Relaxed structures from a DFT study of the aqueous cleavage of the Ti-O bond of TiF3-OTi(OH)3 (a cluster model of TiO2) by acid hydrolysis with H3O⁺; 3 further explicit waters, hydrolysis

They can include metastable forms and fragments. Learned potentials proposed many of the starting structures.

The reactants' complex (3 F, 12 H, 8 O and 2 Ti atoms, charge +1, singlet), relaxed in B3LYP-D4 in a continuum of water:
25
pbc="F F F"
O 2.105 0.365 0.564
Ti 0.715 0.171 1.637
O -0.19 1.989 1.203
O 1.156 0.71 3.3
O -0.799 -0.564 0.814
Ti -1.367 -1.696 -0.405
F -3.021 -2.392 -0.203
F -0.517 -3.182 0.297
F -0.352 -1.779 -1.925
O 1.032 -1.849 2.201
O -2.373 -0.071 -1.332
O 1.454 0.352 -2.024
O -0.662 1.963 -1.389
H 1.981 0.332 -0.432
H -0.407 2.099 0.227
H 0.605 0.649 4.099
H 1.912 -2.136 2.496
H 0.677 -2.533 1.595
H 0.96 -0.476 -2.19
H -1.809 0.75 -1.436
H -2.82 -0.225 -2.18
H 0.277 2.791 1.491
H 2.096 0.437 -2.747
H -0.806 2.767 -1.911
H 0.151 1.527 -1.749

The products' complex (3 F, 12 H, 8 O and 2 Ti atoms, charge +1, singlet), relaxed in B3LYP-D4 in a continuum of water:
25
pbc="F F F"
O 1.955 -1.112 -0.172
Ti 1.884 0.129 -1.53
O 3.333 0.105 -2.589
O 1.676 1.775 -0.68
O 0.367 -0.192 -2.429
Ti -2.051 -1.684 0.151
F -3.586 -2.115 -0.704
F -1.127 -3.067 -0.525
F -2.827 -1.657 1.769
O -1.867 -0.056 -0.728
O -0.306 -1.279 1.183
O -0.328 0.915 2.8
O -0.62 1.943 0.417
H 2.766 -1.514 0.18
H 3.365 -0.021 -3.552
H 2.099 2.593 -0.989
H -1.131 1.196 -0.037
H -0.493 -0.173 -1.945
H -2.619 0.256 -1.262
H 0.573 -1.26 0.702
H -0.298 -0.544 1.846
H 0.481 1.136 3.291
H -1.059 1.02 3.431
H -0.507 1.653 1.38
H 0.319 1.953 -0.011
